Relaxed structures: P63/mmc WB2(0001) on R-3m GeSb2Te4(0001)

13 cells of WB2(0001) on 7 of GeSb2Te4(0001), with [52-70] along [41-50]; the film is strained by +4.0% and +4.0% in the plane and −1.9% along its normal. The learned potential PET-MAD placed the film on the substrate, for up to three pairs of terminations. DFT then relaxed up to 6 Å on each side of the interface, with the rest of the substrate held and the rest of the film rigid, and the same atoms of each slab alone.

The interface (104 B, 14 Ge, 28 Sb, 56 Te and 52 W atoms), relaxed in r2SCAN+rVV10:
254
Lattice="-2.1299 11.0674 0 -8.5197 -7.3783 0 0 0 53.76" pbc="T T F"
Te -8.518 -4.918 7.373
Te -6.388 -1.229 7.373
Te -2.128 -1.229 7.373
Te -8.518 2.46 7.373
Te -4.258 2.46 7.373
Te -6.388 6.149 7.373
Te -2.128 6.149 7.373
Sb -8.514 -2.457 9.072
Sb -4.254 -2.457 9.072
Sb -6.384 1.232 9.072
Sb -2.124 1.232 9.072
Sb -8.514 4.921 9.072
Sb -4.254 4.921 9.072
Sb -2.124 8.61 9.072
Te -8.518 -7.376 11.082
Te -6.388 -3.687 11.082
Te -8.518 0.002 11.082
Te -4.258 0.002 11.082
Te -6.388 3.691 11.082
Te -2.129 3.692 11.082
Te -4.259 7.381 11.082
Ge -8.52 -4.919 12.739
Ge -6.39 -1.23 12.739
Ge -2.13 -1.23 12.739
Ge -8.52 2.459 12.739
Ge -4.26 2.459 12.739
Ge -6.39 6.148 12.739
Ge -2.13 6.149 12.739
Te -8.52 -2.459 14.428
Te -4.26 -2.459 14.428
Te -6.39 1.23 14.428
Te -2.13 1.23 14.428
Te -8.52 4.919 14.428
Te -4.26 4.919 14.428
Te -2.13 8.608 14.428
Sb -6.39 -3.689 16.436
Sb -8.52 0 16.436
Sb -4.26 0 16.436
Sb 0 0 16.436
Sb -6.39 3.689 16.436
Sb -2.13 3.689 16.436
Sb -4.26 7.378 16.436
Te -8.52 -4.919 18.136
Te -6.39 -1.23 18.136
Te -2.13 -1.23 18.136
Te -8.52 2.459 18.136
Te -4.26 2.459 18.136
Te -6.39 6.148 18.136
Te -2.13 6.149 18.136
Te -8.52 -2.459 21.092
Te -4.26 -2.459 21.092
Te -6.39 1.23 21.092
Te -2.13 1.23 21.092
Te -8.52 4.919 21.092
Te -4.26 4.919 21.092
Te -2.13 8.608 21.092
Sb -6.39 -3.689 22.792
Sb -8.52 0 22.792
Sb -4.26 0 22.792
Sb 0 0 22.792
Sb -6.39 3.689 22.792
Sb -2.13 3.689 22.792
Sb -4.26 7.378 22.792
Te -8.52 -4.919 24.8
Te -6.39 -1.23 24.8
Te -2.13 -1.23 24.8
Te -8.52 2.459 24.8
Te -4.26 2.459 24.8
Te -6.39 6.148 24.8
Te -2.13 6.149 24.8
Ge -8.52 -2.459 26.489
Ge -4.26 -2.459 26.489
Ge -6.39 1.23 26.489
Ge -2.13 1.23 26.489
Ge -8.52 4.919 26.489
Ge -4.26 4.919 26.489
Ge -2.13 8.608 26.489
Te -4.215 0.033 27.98
Te -8.519 -0.025 28.069
Te -2.151 3.646 28.099
Te -6.434 -3.614 28.216
Te -10.623 3.623 28.272
Te -4.223 7.321 28.321
Te -6.385 3.65 28.363
Sb -6.214 -1.194 29.709
Sb -1.993 6.106 29.907
Sb -1.97 -1.291 30.028
Sb -8.298 2.321 30.04
Sb -4.062 2.564 30.122
Sb -0.674 3.411 32.097
Te -3.797 4.808 32.101
Sb -6.939 5.774 32.145
Te -2.48 8.289 32.126
Te -4.359 -1.953 32.201
Te -5.968 1.463 32.22
Te -9.77 4.168 32.226
Te -7.837 -1.322 32.292
Te -2.528 0.872 32.269
W -5.927 -0.62 34.186
W -4.618 -3.55 34.336
W -7.678 -3.191 34.319
W -2.746 -1.023 34.275
W -0.872 1.61 34.267
W -4.094 2.035 34.272
W -10.209 2.422 34.3
W -2.261 4.456 34.309
W -5.419 4.776 34.334
W -9.146 -0.259 34.358
W -7.323 2.295 34.372
W -8.433 5.07 34.373
W -3.623 7.241 34.357
B -4.419 -1.669 35.74
B -2.609 0.859 35.73
B -5.739 1.187 35.728
B -7.997 -6.791 35.793
B -6.221 -4.226 35.826
B -7.556 -1.37 35.752
B -8.827 1.44 35.841
B -0.78 3.422 35.773
B -3.897 3.712 35.783
B -7.029 4.013 35.83
B -2.135 6.243 35.808
B -5.253 6.53 35.812
B -3.441 9.071 35.774
B -2.778 -0.924 36.413
B -5.89 -0.623 36.394
B -0.96 1.612 36.434
B -4.08 1.909 36.412
B -4.59 -3.473 36.473
B -7.69 -3.196 36.454
B -9.002 -0.364 36.465
B -7.191 2.192 36.474
B -10.32 2.488 36.472
B -2.269 4.451 36.459
B -5.396 4.754 36.479
B -8.511 5.045 36.503
B -3.604 7.296 36.477
W -8.02 -6.803 38.032
W -4.428 -1.665 38.006
W -7.513 -1.381 38.019
W -2.611 0.875 38.004
W -5.716 1.148 38.012
W -0.814 3.425 38.038
W -3.91 3.722 38.034
W -3.41 9.103 38.034
W -6.213 -4.23 38.068
W -8.84 1.438 38.063
W -7.025 4.005 38.072
W -2.124 6.257 38.056
W -5.236 6.546 38.06
B -7.851 -4.99 39.572
B -4.574 -3.477 39.572
B -7.687 -3.194 39.572
B -6.049 -2.436 39.572
B -9.162 -2.153 39.572
B -2.772 -0.923 39.572
B -5.885 -0.64 39.572
B -8.998 -0.356 39.572
B -1.134 -0.166 39.572
B -4.247 0.118 39.572
B -7.36 0.401 39.572
B -0.97 1.631 39.572
B -4.083 1.914 39.572
B -7.196 2.198 39.572
B -10.309 2.482 39.572
B -2.445 2.672 39.572
B -5.558 2.955 39.572
B -8.67 3.239 39.572
B -2.281 4.468 39.572
B -5.394 4.752 39.572
B -8.507 5.036 39.572
B -3.755 5.509 39.572
B -6.868 5.793 39.572
B -3.591 7.306 39.572
B -1.953 8.063 39.572
B -5.066 8.347 39.572
W -8.015 -6.788 41.101
W -6.213 -4.234 41.101
W -4.41 -1.68 41.101
W -7.523 -1.396 41.101
W -2.608 0.874 41.101
W -5.721 1.158 41.101
W -8.834 1.442 41.101
W -0.806 3.428 41.101
W -3.919 3.712 41.101
W -7.032 3.996 41.101
W -2.116 6.266 41.101
W -5.229 6.55 41.101
W -3.427 9.104 41.101
B -4.572 -3.478 42.659
B -7.685 -3.195 42.659
B -2.77 -0.924 42.659
B -5.883 -0.641 42.659
B -8.996 -0.357 42.659
B -0.968 1.63 42.659
B -4.081 1.914 42.659
B -7.194 2.197 42.659
B -10.306 2.481 42.659
B -2.278 4.468 42.659
B -5.391 4.751 42.659
B -8.504 5.035 42.659
B -3.589 7.305 42.659
B -8.014 -6.787 43.309
B -6.211 -4.233 43.309
B -4.409 -1.679 43.309
B -7.522 -1.395 43.309
B -2.607 0.875 43.309
B -5.72 1.159 43.309
B -8.833 1.443 43.309
B -0.805 3.429 43.309
B -3.918 3.713 43.309
B -7.031 3.997 43.309
B -2.115 6.267 43.309
B -5.228 6.551 43.309
B -3.426 9.105 43.309
W -4.573 -3.472 44.883
W -7.686 -3.188 44.883
W -2.771 -0.918 44.883
W -5.884 -0.634 44.883
W -8.997 -0.351 44.883
W -0.969 1.636 44.883
W -4.082 1.92 44.883
W -7.194 2.203 44.883
W -10.307 2.487 44.883
W -2.279 4.474 44.883
W -5.392 4.757 44.883
W -8.505 5.041 44.883
W -3.59 7.311 44.883
B -8.012 -6.787 46.405
B -7.848 -4.989 46.388
B -6.21 -4.233 46.405
B -6.045 -2.435 46.388
B -9.159 -2.151 46.388
B -4.408 -1.679 46.405
B -7.521 -1.396 46.405
B -1.13 -0.165 46.388
B -4.243 0.119 46.388
B -7.356 0.403 46.388
B -2.606 0.875 46.405
B -5.719 1.158 46.405
B -8.832 1.442 46.405
B -2.441 2.673 46.388
B -5.554 2.957 46.388
B -8.667 3.24 46.388
B -0.803 3.429 46.405
B -3.916 3.712 46.405
B -7.029 3.996 46.405
B -3.752 5.511 46.388
B -6.865 5.794 46.388
B -2.114 6.266 46.405
B -5.227 6.55 46.405
B -1.95 8.065 46.388
B -5.062 8.348 46.388
B -3.425 9.104 46.405

The strained slab of P63/mmc WB2(0001) alone (104 B and 52 W atoms), relaxed in r2SCAN+rVV10:
156
Lattice="-2.1299 11.0674 0 -8.5197 -7.3783 0 0 0 25.6" pbc="T T F"
W -4.508 -3.568 6.752
W -7.621 -3.284 6.752
W -2.706 -1.014 6.752
W -5.819 -0.73 6.752
W -8.932 -0.446 6.752
W -0.904 1.54 6.752
W -4.017 1.824 6.752
W -7.13 2.108 6.752
W -10.243 2.391 6.752
W -2.214 4.378 6.752
W -5.327 4.662 6.752
W -8.44 4.945 6.752
W -3.525 7.216 6.752
B -7.946 -6.876 8.203
B -6.143 -4.322 8.203
B -4.341 -1.768 8.203
B -7.454 -1.484 8.203
B -2.539 0.786 8.203
B -5.652 1.07 8.203
B -8.765 1.353 8.203
B -0.737 3.34 8.203
B -3.85 3.624 8.203
B -6.963 3.907 8.203
B -2.047 6.178 8.203
B -5.16 6.461 8.203
B -3.358 9.015 8.203
B -4.509 -3.568 8.853
B -7.622 -3.284 8.853
B -2.707 -1.014 8.853
B -5.82 -0.73 8.853
B -8.933 -0.447 8.853
B -0.905 1.54 8.853
B -4.018 1.824 8.853
B -7.131 2.107 8.853
B -10.244 2.391 8.853
B -2.215 4.378 8.853
B -5.328 4.661 8.853
B -8.441 4.945 8.853
B -3.526 7.215 8.853
W -7.948 -6.875 10.463
W -6.146 -4.321 10.463
W -4.344 -1.767 10.463
W -7.457 -1.484 10.463
W -2.541 0.787 10.463
W -5.654 1.07 10.463
W -8.767 1.354 10.463
W -0.739 3.341 10.463
W -3.852 3.625 10.463
W -6.965 3.908 10.463
W -2.05 6.179 10.463
W -5.163 6.462 10.463
W -3.361 9.016 10.463
B -7.784 -5.079 11.991
B -4.508 -3.566 11.991
B -7.62 -3.282 11.991
B -5.982 -2.525 11.991
B -9.095 -2.241 11.991
B -2.705 -1.012 11.991
B -5.818 -0.728 11.991
B -8.931 -0.444 11.991
B -1.067 -0.255 11.991
B -4.18 0.029 11.991
B -7.293 0.313 11.991
B -0.903 1.542 11.991
B -4.016 1.826 11.991
B -7.129 2.11 11.991
B -10.242 2.394 11.991
B -2.378 2.583 11.991
B -5.491 2.867 11.991
B -8.604 3.151 11.991
B -2.214 4.38 11.991
B -5.327 4.664 11.991
B -8.44 4.948 11.991
B -3.688 5.421 11.991
B -6.801 5.705 11.991
B -3.525 7.218 11.991
B -1.886 7.975 11.991
B -4.999 8.259 11.991
W -7.948 -6.876 13.521
W -6.146 -4.322 13.521
W -4.343 -1.768 13.521
W -7.456 -1.484 13.521
W -2.541 0.786 13.521
W -5.654 1.07 13.521
W -8.767 1.353 13.521
W -0.739 3.34 13.521
W -3.852 3.624 13.521
W -6.965 3.907 13.521
W -2.05 6.178 13.521
W -5.163 6.461 13.521
W -3.36 9.015 13.521
B -4.505 -3.567 15.079
B -7.618 -3.283 15.079
B -2.703 -1.013 15.079
B -5.816 -0.729 15.079
B -8.929 -0.445 15.079
B -0.901 1.541 15.079
B -4.014 1.825 15.079
B -7.127 2.109 15.079
B -10.24 2.393 15.079
B -2.212 4.379 15.079
B -5.324 4.663 15.079
B -8.437 4.947 15.079
B -3.522 7.217 15.079
B -7.947 -6.875 15.728
B -6.145 -4.321 15.728
B -4.342 -1.767 15.728
B -7.455 -1.483 15.728
B -2.54 0.787 15.728
B -5.653 1.071 15.728
B -8.766 1.354 15.728
B -0.738 3.341 15.728
B -3.851 3.625 15.728
B -6.964 3.908 15.728
B -2.049 6.179 15.728
B -5.162 6.462 15.728
B -3.359 9.016 15.728
W -4.506 -3.561 17.303
W -7.619 -3.277 17.303
W -2.704 -1.007 17.303
W -5.817 -0.723 17.303
W -8.93 -0.439 17.303
W -0.902 1.547 17.303
W -4.015 1.831 17.303
W -7.128 2.115 17.303
W -10.241 2.399 17.303
W -2.213 4.385 17.303
W -5.326 4.669 17.303
W -8.438 4.953 17.303
W -3.523 7.223 17.303
B -7.946 -6.876 18.824
B -7.781 -5.078 18.807
B -6.143 -4.322 18.824
B -5.979 -2.524 18.807
B -9.092 -2.24 18.807
B -4.341 -1.768 18.824
B -7.454 -1.484 18.824
B -1.063 -0.253 18.807
B -4.176 0.03 18.807
B -7.289 0.314 18.807
B -2.539 0.786 18.824
B -5.652 1.07 18.824
B -8.765 1.354 18.824
B -2.374 2.584 18.807
B -5.487 2.868 18.807
B -8.6 3.152 18.807
B -0.737 3.34 18.824
B -3.85 3.624 18.824
B -6.963 3.908 18.824
B -3.685 5.422 18.807
B -6.798 5.706 18.807
B -2.047 6.178 18.824
B -5.16 6.462 18.824
B -1.883 7.976 18.807
B -4.996 8.26 18.807
B -3.358 9.016 18.824
